Relaxed surfaces of VCr2 (I4/mmm)

Miller indices refer to the conventional cell with roughly a = 2.9 Å, c = 8.8 Å. A slab's termination, or an adsorbate's site, needn't be the most stable one. Unless it was free, the lattice is the bulk crystal's, which may come from another functional.

A (110) slab (20 Cr and 10 V atoms), relaxed in r2SCAN:
30
Lattice="4.1498 0 0 0 8.8905 0 0 0 22.8595" pbc="T T F"
V 2.075 0 7.182
V 0 4.445 7.182
Cr 0 1.507 7.287
Cr 2.075 2.939 7.287
Cr 2.075 5.952 7.287
Cr 0 7.384 7.287
Cr 2.075 1.479 9.348
Cr 0 2.967 9.348
Cr 0 5.924 9.348
Cr 2.075 7.412 9.348
V 0 0 9.363
V 2.075 4.445 9.363
V 2.075 0 11.43
Cr 0 1.494 11.43
Cr 2.075 2.951 11.43
V 0 4.445 11.43
Cr 2.075 5.939 11.43
Cr 0 7.397 11.43
V 0 0 13.496
Cr 2.075 1.479 13.511
Cr 0 2.967 13.511
V 2.075 4.445 13.496
Cr 0 5.924 13.511
Cr 2.075 7.412 13.511
Cr 0 1.507 15.573
Cr 2.075 2.939 15.573
Cr 2.075 5.952 15.573
Cr 0 7.384 15.573
V 2.075 0 15.677
V 0 4.445 15.677

A (103) slab (20 Cr and 10 V atoms), relaxed in r2SCAN:
30
Lattice="2.9343 0 0 0 12.5113 0 0 0 22.9288" pbc="T T F"
V 0 0.028 7.191
V 1.467 6.283 7.191
Cr 1.467 2.108 7.302
Cr 0 4.199 7.3
Cr 0 8.364 7.302
Cr 1.467 10.454 7.3
Cr 1.467 0.041 9.364
Cr 0 2.097 9.374
V 1.467 4.208 9.378
Cr 0 6.297 9.364
Cr 1.467 8.353 9.374
V 0 10.463 9.378
Cr 0 0.032 11.462
V 1.467 2.127 11.464
Cr 0 4.221 11.467
Cr 1.467 6.287 11.462
V 0 8.382 11.464
Cr 1.467 10.477 11.467
V 1.467 0.045 13.55
Cr 0 2.156 13.555
Cr 1.467 4.212 13.565
V 0 6.301 13.55
Cr 1.467 8.411 13.555
Cr 0 10.467 13.565
Cr 0 0.054 15.629
Cr 1.467 2.145 15.627
Cr 1.467 6.31 15.629
Cr 0 8.4 15.627
V 0 4.225 15.738
V 1.467 10.481 15.738

A (001) slab (8 Cr and 4 V atoms, net moment 0.5 μB), relaxed in r2SCAN with the first 6 atoms held:
12
Lattice="2.9343 0 0 0 2.9343 0 0 0 30.8392" pbc="T T F"
Cr 1.467 1.467 11.725
Cr 0 0 13.167
V 1.467 1.467 14.669
Cr 0 0 16.171
Cr 1.467 1.467 17.612
V 0 0 19.114
Cr 0 0 7.251
Cr 1.467 1.467 8.707
V 0 0 10.222
Cr 1.467 1.467 20.62
Cr 0 0 22.079
V 1.467 1.467 23.663

A (101) slab (16 Cr and 8 V atoms), relaxed in r2SCAN:
24
Lattice="2.9343 0 0 0 9.3623 0 0 0 24.7645" pbc="T T F"
Cr 1.467 1.011 7.266
Cr 0 5.693 7.266
V 1.467 3.701 8.104
V 0 8.382 8.104
Cr 0 1.892 9.112
Cr 1.467 6.573 9.112
Cr 1.467 0.036 10.027
Cr 0 4.717 10.027
V 1.467 2.852 10.98
V 0 7.533 10.98
Cr 0 0.965 11.913
Cr 1.467 5.646 11.913
Cr 0 3.799 12.852
Cr 1.467 8.48 12.852
V 1.467 1.912 13.785
V 0 6.593 13.785
Cr 0 0.047 14.738
Cr 1.467 4.728 14.738
Cr 0 2.872 15.652
Cr 1.467 7.553 15.652
V 1.467 1.063 16.66
V 0 5.744 16.66
Cr 1.467 3.752 17.499
Cr 0 8.434 17.499

A (105) slab (28 Cr and 14 V atoms), relaxed in r2SCAN:
42
Lattice="2.9343 0 0 0 17.1551 0 0 0 25.2049" pbc="T T F"
V 0 16.966 7.309
Cr 1.467 2.017 7.774
Cr 0 10.493 7.801
Cr 1.467 12.599 8.232
Cr 0 4.124 8.285
V 1.467 6.181 8.723
V 0 14.698 8.707
Cr 1.467 16.685 9.305
Cr 0 8.118 9.354
Cr 0 1.547 9.785
Cr 1.467 10.111 9.842
V 1.467 3.593 10.309
V 0 12.145 10.29
Cr 0 5.616 10.827
Cr 1.467 14.163 10.802
Cr 1.467 7.59 11.343
Cr 0 16.17 11.309
V 1.467 1.061 11.823
V 0 9.631 11.877
Cr 0 3.087 12.346
Cr 1.467 11.668 12.368
Cr 0 13.653 12.837
Cr 1.467 5.079 12.859
V 1.467 15.69 13.328
V 0 7.105 13.382
Cr 0 0.576 13.862
Cr 1.467 9.152 13.896
Cr 1.467 2.55 14.378
Cr 0 11.158 14.403
V 0 4.573 14.896
V 1.467 13.176 14.915
Cr 1.467 6.619 15.42
Cr 0 15.211 15.363
Cr 1.467 0.047 15.851
Cr 0 8.637 15.9
V 0 1.984 16.482
V 1.467 10.623 16.498
Cr 1.467 4.042 16.92
Cr 0 12.722 16.974
Cr 0 6.149 17.431
Cr 1.467 14.829 17.404
V 1.467 8.355 17.896

A (102) slab (20 Cr and 10 V atoms), relaxed in r2SCAN:
30
Lattice="2.9343 0 0 0 10.6528 0 0 0 26.3742" pbc="T T F"
Cr 0 8.268 7.293
V 1.467 6.155 7.57
Cr 0 4.116 8.07
Cr 1.467 2.066 8.49
V 0 10.623 8.814
Cr 1.467 8.619 9.306
Cr 0 6.587 9.686
V 1.467 4.538 10.119
Cr 0 2.462 10.519
Cr 1.467 0.442 10.927
V 0 9.043 11.352
Cr 1.467 6.984 11.747
Cr 0 4.963 12.165
V 1.467 2.907 12.571
Cr 0 0.847 12.975
Cr 1.467 9.474 13.399
V 0 7.414 13.803
Cr 1.467 5.358 14.209
Cr 0 3.338 14.627
V 1.467 1.279 15.022
Cr 0 9.88 15.447
Cr 1.467 7.859 15.855
V 0 5.783 16.255
Cr 1.467 3.735 16.689
Cr 0 1.702 17.068
V 1.467 10.352 17.56
Cr 0 8.256 17.884
Cr 1.467 6.206 18.305
V 0 4.166 18.805
Cr 1.467 2.054 19.081

A (100) slab (16 Cr and 8 V atoms), relaxed in r2SCAN:
24
Lattice="2.9343 0 0 0 8.8905 0 0 0 24.8301" pbc="T T F"
V 0 0 7.237
Cr 0 2.922 7.261
Cr 0 5.968 7.261
Cr 1.467 1.464 8.719
V 1.467 4.445 8.727
Cr 1.467 7.426 8.719
V 0 0 10.219
Cr 0 2.942 10.199
Cr 0 5.949 10.199
Cr 1.467 1.497 11.683
V 1.467 4.445 11.67
Cr 1.467 7.394 11.683
Cr 0 2.949 13.147
Cr 0 5.942 13.147
V 0 0 13.16
Cr 1.467 1.504 14.631
V 1.467 4.445 14.61
Cr 1.467 7.387 14.631
V 0 0 16.104
Cr 0 2.981 16.111
Cr 0 5.909 16.111
Cr 1.467 1.523 17.57
V 1.467 4.445 17.593
Cr 1.467 7.367 17.57

A (116) slab (36 Cr and 18 V atoms), relaxed in r2SCAN:
54
Lattice="4.1498 0 0 0 15.2979 0 0 0 24.2394" pbc="T T F"
Cr 0 2.503 7.322
Cr 0 5.055 7.279
V 0 7.611 7.281
Cr 0 10.152 7.322
Cr 0 12.704 7.279
V 0 15.26 7.281
V 2.075 6.018 8.446
V 2.075 13.666 8.446
Cr 2.075 0.914 8.51
Cr 2.075 3.446 8.486
Cr 2.075 8.563 8.51
Cr 2.075 11.095 8.486
Cr 0 1.732 9.701
V 0 4.285 9.707
Cr 0 6.848 9.673
Cr 0 9.381 9.701
V 0 11.934 9.707
Cr 0 14.497 9.673
Cr 2.075 0.029 10.895
V 2.075 2.582 10.921
Cr 2.075 5.152 10.913
Cr 2.075 7.678 10.895
V 2.075 10.231 10.921
Cr 2.075 12.801 10.913
V 0 0.895 12.12
Cr 0 3.454 12.131
Cr 0 5.984 12.108
V 0 8.544 12.12
Cr 0 11.103 12.131
Cr 0 13.633 12.108
Cr 2.075 1.76 13.345
Cr 2.075 4.287 13.327
V 2.075 6.857 13.318
Cr 2.075 9.409 13.345
Cr 2.075 11.936 13.327
V 2.075 14.506 13.318
Cr 0 0.058 14.539
V 0 5.154 14.532
Cr 0 7.707 14.539
V 0 12.803 14.532
Cr 0 2.591 14.566
Cr 0 10.24 14.566
Cr 2.075 0.876 15.729
Cr 2.075 8.525 15.729
V 2.075 3.421 15.794
Cr 2.075 5.993 15.754
V 2.075 11.07 15.794
Cr 2.075 13.642 15.754
Cr 0 6.936 16.917
Cr 0 14.585 16.917
V 0 1.827 16.958
Cr 0 4.384 16.961
V 0 9.476 16.958
Cr 0 12.033 16.961

A (213) slab (36 Cr and 18 V atoms), relaxed in r2SCAN:
54
Lattice="6.5613 0 0 -1.3123 9.7232 0 0 0 24.1754" pbc="T T F"
V 3.875 0.478 7.253
Cr 5.802 2.163 7.286
Cr 1.29 3.671 7.283
V 3.219 5.34 7.253
Cr 5.146 7.025 7.286
Cr 0.634 8.533 7.283
V 1.329 1.08 8.414
V 0.673 5.942 8.414
Cr 3.298 2.696 8.478
Cr 5.254 4.327 8.486
Cr 2.642 7.557 8.478
Cr 4.598 9.188 8.486
Cr 2.621 4.837 9.646
Cr 1.965 9.699 9.646
V 5.24 1.6 9.691
Cr 0.647 3.214 9.672
V 4.584 6.461 9.691
Cr -0.009 8.076 9.672
Cr 0.658 0.491 10.879
V 2.609 2.128 10.882
Cr 4.588 3.759 10.883
Cr 0.002 5.352 10.879
V 1.953 6.989 10.882
Cr 3.932 8.621 10.883
Cr 4.591 1.021 12.093
V 0 2.657 12.088
Cr 1.97 4.292 12.083
Cr 3.935 5.883 12.093
V -0.656 7.518 12.088
Cr 1.314 9.153 12.083
Cr 1.974 1.554 13.292
V 3.952 3.186 13.293
Cr 5.903 4.823 13.296
Cr 1.317 6.415 13.292
V 3.296 8.047 13.293
Cr 5.247 9.684 13.296
Cr 3.94 0.476 14.53
Cr 5.914 2.099 14.503
V 1.321 3.713 14.485
Cr 3.284 5.338 14.53
Cr 5.258 6.961 14.503
V 0.665 8.575 14.485
Cr 1.307 0.986 15.689
Cr 3.263 2.618 15.697
Cr 0.651 5.848 15.689
Cr 2.607 7.479 15.697
V 5.232 4.233 15.762
V 4.576 9.095 15.762
Cr 5.271 1.642 16.892
Cr 0.76 3.15 16.889
V 2.686 4.835 16.923
Cr 4.615 6.504 16.892
Cr 0.103 8.011 16.889
V 2.03 9.697 16.923

A (114) slab (28 Cr and 14 V atoms), relaxed in r2SCAN:
42
Lattice="4.1498 0 0 0 12.1624 0 0 0 24.644" pbc="T T F"
Cr 2.075 5.896 7.318
Cr 0 11.977 7.318
V 2.075 3.155 7.829
V 0 9.236 7.829
Cr 2.075 0.716 8.352
Cr 0 6.797 8.352
Cr 0 4.369 8.786
Cr 2.075 10.45 8.786
V 0 1.859 9.184
V 2.075 7.94 9.184
Cr 2.075 5.4 9.804
Cr 0 11.481 9.804
Cr 2.075 2.932 10.271
Cr 0 9.014 10.271
V 2.075 0.439 10.813
V 0 6.52 10.813
Cr 0 3.985 11.299
Cr 2.075 10.066 11.299
Cr 0 1.521 11.811
Cr 2.075 7.603 11.811
V 2.075 5.083 12.322
V 0 11.164 12.322
Cr 2.075 2.563 12.833
Cr 0 8.645 12.833
Cr 2.075 0.099 13.345
Cr 0 6.181 13.345
V 0 3.646 13.831
V 2.075 9.727 13.831
Cr 0 1.152 14.373
Cr 2.075 7.234 14.373
Cr 2.075 4.766 14.84
Cr 0 10.847 14.84
V 2.075 2.226 15.46
V 0 8.307 15.46
Cr 0 5.797 15.858
Cr 2.075 11.878 15.858
Cr 0 3.369 16.292
Cr 2.075 9.45 16.292
V 0 0.93 16.815
V 2.075 7.011 16.815
Cr 2.075 4.27 17.326
Cr 0 10.351 17.326
